Relaxed surfaces of Y2VO5 (C2/c)

Miller indices refer to the conventional cell with roughly a = 15.4 Å, b = 6.9 Å, c = 10.6 Å, beta = 122.5°. A slab's termination, or an adsorbate's site, needn't be the most stable one. Unless it was free, the lattice is the bulk crystal's, which may come from another functional.

A (110) slab with OH added as an adsorbate (1 H, 41 O, 8 V and 16 Y atoms, net moment 7 μB), relaxed in r2SCAN+U with the first 21 atoms held:
66
Lattice="8.2782 0 0 -3.3575 9.0043 0 0 0 26.5929" pbc="T T F"
O 7.468 0.003 6.468
O -1.411 7.069 6.554
V 5.048 7.556 6.561
O 1.594 4.287 6.7
O 1.979 1.504 6.82
O 6.249 3.785 7.169
Y -0.384 5.212 7.426
Y -0.221 8.688 7.51
O 4.172 6.377 7.649
V 1.841 2.948 7.68
Y 6.76 1.729 7.778
O 5.009 0.496 8.227
O 0.709 6.864 8.48
O 0.335 2.981 8.594
O 3.213 3.073 8.736
Y 4.934 4.597 8.759
Y 2.756 7.532 8.964
O 7.694 0.148 9.324
O -1.353 5.324 9.481
O -0.921 8.991 9.538
O 5.918 2.66 9.766
Y 4.164 1.518 10.327
O 3.661 5.908 10.285
V 0.803 0.183 10.377
Y -0.551 3.479 10.683
Y -0.342 6.883 10.665
O 1.585 8.239 10.881
O 0.827 1.745 11.246
O 1.028 5.099 11.158
O 3.621 3.418 11.545
V 2.767 4.971 11.5
O -2.168 8.047 11.669
O -1.367 5.634 12.39
O 4.459 1.166 12.603
V 1.988 8.629 12.635
O -1.033 2.906 12.808
O 3.733 8.564 12.933
O 3.189 5.41 13.235
Y 0.38 1.19 13.369
Y 5.091 6.776 13.41
V -0.939 4.487 13.659
Y 4.003 3.139 13.781
O 1.114 7.68 13.841
O 2.206 2.013 14.297
O 5.724 4.664 14.542
O 0.497 4.451 14.633
O -2.163 8.348 14.569
Y 3.204 0.097 15.232
Y 1.997 6.074 15.263
O 4.944 1.599 15.379
O -0.46 1.647 15.482
O 4.075 6.77 15.652
O 3.2 4.107 15.853
Y 1.402 2.928 16.243
V 6.33 1.699 16.418
O 0.623 7.427 16.466
Y 5.069 4.955 16.57
Y -3.075 8.453 16.629
O 1.916 0.885 16.877
O 6.262 3.158 17.269
O 0.842 4.946 17.266
O 6.587 0.366 17.404
O -1.925 6.588 17.395
V -0.107 6.352 17.7
O 0.214 6.847 19.4
H 0.496 7.752 19.567

A (110) slab with OH added as an adsorbate (1 H, 41 O, 8 V and 16 Y atoms, net moment 7 μB), relaxed in r2SCAN+U with the first 21 atoms held:
66
Lattice="8.2782 0 0 -3.3575 9.0043 0 0 0 26.5929" pbc="T T F"
O 7.468 0.003 6.468
O -1.411 7.069 6.554
V 5.048 7.556 6.561
O 1.594 4.287 6.7
O 1.979 1.504 6.82
O 6.249 3.785 7.169
Y -0.384 5.212 7.426
Y -0.221 8.688 7.51
O 4.172 6.377 7.649
V 1.841 2.948 7.68
Y 6.76 1.729 7.778
O 5.009 0.496 8.227
O 0.709 6.864 8.48
O 0.335 2.981 8.594
O 3.213 3.073 8.736
Y 4.934 4.597 8.759
Y 2.756 7.532 8.964
O 7.694 0.148 9.324
O -1.353 5.324 9.481
O -0.921 8.991 9.538
O 5.918 2.66 9.766
Y 4.164 1.518 10.327
O 3.661 5.908 10.286
V 0.803 0.182 10.377
Y -0.551 3.478 10.682
Y -0.342 6.882 10.664
O 1.584 8.238 10.88
O 0.826 1.745 11.246
O 1.027 5.099 11.159
O 3.621 3.418 11.545
V 2.767 4.971 11.499
O -2.169 8.047 11.669
O -1.368 5.633 12.39
O 4.461 1.167 12.601
V 1.988 8.627 12.635
O -1.034 2.905 12.807
O 3.732 8.563 12.932
O 3.188 5.41 13.235
Y 0.377 1.19 13.368
Y 5.09 6.775 13.409
V -0.941 4.486 13.658
Y 4.002 3.136 13.779
O 1.109 7.678 13.835
O 2.206 2.01 14.296
O 5.723 4.663 14.543
O 0.497 4.449 14.63
O -2.167 8.346 14.57
Y 3.2 0.093 15.232
Y 1.996 6.072 15.256
O 4.942 1.594 15.379
O -0.464 1.65 15.481
O 4.072 6.77 15.652
O 3.197 4.106 15.853
Y 1.4 2.925 16.242
V 6.326 1.699 16.418
O 0.624 7.421 16.461
Y 5.065 4.955 16.57
Y -3.08 8.452 16.629
O 1.913 0.882 16.874
O 6.253 3.156 17.271
O 0.829 4.936 17.267
O 6.586 0.368 17.406
O -1.929 6.588 17.394
V -0.112 6.346 17.696
O 0.239 6.865 19.384
H 0.587 7.753 19.516

A (110) slab with O added as an adsorbate (41 O, 8 V and 16 Y atoms, net moment 6 μB), relaxed in r2SCAN+U with the first 21 atoms held:
65
Lattice="8.2782 0 0 -3.3575 9.0043 0 0 0 26.5929" pbc="T T F"
O 7.468 0.003 6.468
O -1.411 7.069 6.554
V 5.048 7.556 6.561
O 1.594 4.287 6.7
O 1.979 1.504 6.82
O 6.249 3.785 7.169
Y -0.384 5.212 7.426
Y -0.221 8.688 7.51
O 4.172 6.377 7.649
V 1.841 2.948 7.68
Y 6.76 1.729 7.778
O 5.009 0.496 8.227
O 0.709 6.864 8.48
O 0.335 2.981 8.594
O 3.213 3.073 8.736
Y 4.934 4.597 8.759
Y 2.756 7.532 8.964
O 7.694 0.148 9.324
O -1.353 5.324 9.481
O -0.921 8.991 9.538
O 5.918 2.66 9.766
Y 4.163 1.519 10.326
O 3.663 5.908 10.285
V 0.803 0.184 10.377
Y -0.552 3.478 10.683
Y -0.344 6.883 10.666
O 1.585 8.236 10.884
O 0.829 1.746 11.246
O 1.027 5.1 11.16
O 3.621 3.422 11.544
V 2.766 4.974 11.497
O -2.171 8.05 11.672
O -1.373 5.631 12.388
O 4.457 1.169 12.598
V 1.982 8.629 12.641
O -1.038 2.902 12.803
O 3.726 8.561 12.943
O 3.191 5.415 13.235
Y 0.379 1.19 13.369
Y 5.096 6.776 13.416
V -0.94 4.483 13.655
Y 4.001 3.139 13.778
O 1.098 7.684 13.845
O 2.207 2.015 14.299
O 5.725 4.656 14.547
O 0.513 4.454 14.6
O -2.161 8.349 14.572
Y 3.197 0.116 15.242
Y 2.011 6.076 15.24
O 4.936 1.604 15.364
O -0.465 1.661 15.469
O 4.084 6.766 15.65
O 3.18 4.123 15.87
Y 1.382 2.934 16.247
V 6.323 1.697 16.406
O 0.709 7.478 16.506
Y 5.07 4.944 16.578
Y -3.08 8.454 16.634
O 1.899 0.889 16.864
O 0.713 4.927 17.237
O 6.246 3.144 17.269
O 6.59 0.36 17.376
O -1.885 6.569 17.352
V -0.084 6.414 17.671
O 0.258 6.825 19.167

A (110) slab with O2H added as an adsorbate (1 H, 42 O, 8 V and 16 Y atoms, net moment 7 μB), relaxed in r2SCAN+U with the first 21 atoms held:
67
Lattice="8.2782 0 0 -3.3575 9.0043 0 0 0 26.5929" pbc="T T F"
O 7.468 0.003 6.468
O -1.411 7.069 6.554
V 5.048 7.556 6.561
O 1.594 4.287 6.7
O 1.979 1.504 6.82
O 6.249 3.785 7.169
Y -0.384 5.212 7.426
Y -0.221 8.688 7.51
O 4.172 6.377 7.649
V 1.841 2.948 7.68
Y 6.76 1.729 7.778
O 5.009 0.496 8.227
O 0.709 6.864 8.48
O 0.335 2.981 8.594
O 3.213 3.073 8.736
Y 4.934 4.597 8.759
Y 2.756 7.532 8.964
O 7.694 0.148 9.324
O -1.353 5.324 9.481
O -0.921 8.991 9.538
O 5.918 2.66 9.766
Y 4.16 1.517 10.311
O 3.67 5.904 10.283
V 0.802 0.177 10.382
Y -0.561 3.471 10.697
Y -0.342 6.878 10.671
O 1.588 8.234 10.864
O 1.024 5.089 11.155
O 0.805 1.731 11.266
O 3.611 3.41 11.535
V 2.762 4.963 11.476
O -2.169 8.023 11.658
O -1.365 5.616 12.416
O 4.468 1.181 12.567
V 1.991 8.644 12.61
O -1.053 2.894 12.823
O 3.73 8.549 12.928
O 3.194 5.397 13.215
Y 0.348 1.19 13.394
Y 5.096 6.762 13.41
V -0.958 4.467 13.693
Y 3.982 3.114 13.774
O 1.086 7.675 13.774
O 2.195 1.984 14.294
O 0.505 4.427 14.629
O 5.707 4.63 14.578
O -2.195 8.335 14.577
Y 2.021 6.065 15.141
Y 3.167 0.052 15.225
O 4.916 1.533 15.326
O -0.504 1.655 15.528
O 4.074 6.755 15.62
O 3.138 4.124 15.871
Y 1.375 2.896 16.274
V 6.253 1.645 16.418
O 0.564 7.291 16.356
Y 5.013 4.943 16.611
Y -3.103 8.418 16.655
O 1.894 0.837 16.869
O 6.061 3.056 17.304
O 6.498 0.272 17.374
O 0.487 4.672 17.386
O -1.972 6.562 17.462
V -0.14 6.257 17.644
H 2.162 7.891 18.439
O 2.104 6.976 18.773
O 0.673 6.878 19.124

A (110) slab with O2H added as an adsorbate (1 H, 42 O, 8 V and 16 Y atoms, net moment 7 μB), relaxed in r2SCAN+U with the first 21 atoms held:
67
Lattice="8.2782 0 0 -3.3575 9.0043 0 0 0 26.5929" pbc="T T F"
O 7.468 0.003 6.468
O -1.411 7.069 6.554
V 5.048 7.556 6.561
O 1.594 4.287 6.7
O 1.979 1.504 6.82
O 6.249 3.785 7.169
Y -0.384 5.212 7.426
Y -0.221 8.688 7.51
O 4.172 6.377 7.649
V 1.841 2.948 7.68
Y 6.76 1.729 7.778
O 5.009 0.496 8.227
O 0.709 6.864 8.48
O 0.335 2.981 8.594
O 3.213 3.073 8.736
Y 4.934 4.597 8.759
Y 2.756 7.532 8.964
O 7.694 0.148 9.324
O -1.353 5.324 9.481
O -0.921 8.991 9.538
O 5.918 2.66 9.766
Y 4.161 1.516 10.316
O 3.668 5.905 10.285
V 0.801 0.176 10.381
Y -0.558 3.47 10.692
Y -0.342 6.879 10.669
O 1.586 8.239 10.863
O 1.025 5.088 11.155
O 0.808 1.731 11.265
O 3.615 3.41 11.54
V 2.762 4.962 11.48
O -2.172 8.022 11.656
O -1.359 5.624 12.412
O 4.459 1.175 12.579
V 1.985 8.635 12.615
O -1.046 2.899 12.82
O 3.725 8.553 12.925
O 3.185 5.396 13.221
Y 0.349 1.191 13.393
Y 5.089 6.764 13.406
V -0.954 4.474 13.683
Y 3.98 3.113 13.778
O 1.073 7.663 13.765
O 2.185 2.002 14.303
O 5.7 4.629 14.549
O -2.194 8.34 14.566
O 0.488 4.429 14.655
Y 3.171 0.05 15.223
Y 2.008 6.069 15.159
O 4.917 1.538 15.348
O -0.501 1.636 15.531
O 4.067 6.757 15.624
O 3.143 4.13 15.896
Y 1.378 2.903 16.274
V 6.265 1.637 16.432
O 0.613 7.337 16.376
Y 5.06 4.947 16.587
Y -3.088 8.412 16.649
O 1.901 0.853 16.865
O 6.111 3.065 17.305
O 6.502 0.273 17.402
O 0.547 4.787 17.398
O -1.949 6.565 17.392
V -0.085 6.348 17.742
H 1.598 8 18.67
O 1.35 7.133 19.046
O -0.077 7.284 19.351

A (110) slab (40 O, 8 V and 16 Y atoms, net moment 8 μB), relaxed in r2SCAN+U with the first 21 atoms held:
64
Lattice="8.2782 0 0 -3.3575 9.0043 0 0 0 26.5929" pbc="T T F"
O 7.468 0.003 6.468
O -1.411 7.069 6.554
V 5.048 7.556 6.561
O 1.594 4.287 6.7
O 1.979 1.504 6.82
O 6.249 3.785 7.169
Y -0.384 5.212 7.426
Y -0.221 8.688 7.51
O 4.172 6.377 7.649
V 1.841 2.948 7.68
Y 6.76 1.729 7.778
O 5.009 0.496 8.227
O 0.709 6.864 8.48
O 0.335 2.981 8.594
O 3.213 3.073 8.736
Y 4.934 4.597 8.759
Y 2.756 7.532 8.964
O 7.694 0.148 9.324
O -1.353 5.324 9.481
O -0.921 8.991 9.538
O 5.918 2.66 9.766
Y 4.162 1.517 10.307
O 3.673 5.906 10.28
V 0.802 0.178 10.38
Y -0.557 3.474 10.696
Y -0.347 6.876 10.676
O 1.582 8.232 10.875
O 1.022 5.095 11.139
O 0.813 1.727 11.261
O 3.592 3.404 11.533
V 2.757 4.961 11.467
O -2.17 8.035 11.676
O -1.367 5.588 12.41
O 4.504 1.211 12.554
V 1.982 8.658 12.619
O -0.995 2.89 12.827
O 3.717 8.528 12.944
O 3.157 5.392 13.209
Y 0.374 1.145 13.39
Y 5.086 6.747 13.407
V -0.983 4.442 13.706
Y 3.937 3.097 13.778
O 1.063 7.713 13.802
O 2.18 1.957 14.32
O 5.659 4.628 14.546
O -2.187 8.298 14.603
O 0.406 4.466 14.759
Y 1.984 6.086 15.122
Y 3.162 0.02 15.324
O 4.884 1.544 15.352
O -0.517 1.636 15.493
O 4.03 6.756 15.605
O 3.088 4.12 15.859
Y 1.338 2.886 16.307
V 6.255 1.669 16.408
O 0.568 7.244 16.434
Y 4.961 4.933 16.575
Y 5.123 8.409 16.659
O 1.848 0.831 16.915
O 6.116 3.112 17.269
O 6.503 0.33 17.389
V -0.308 6.066 17.522
O -2.127 6.553 17.53
O 0.629 4.614 17.615
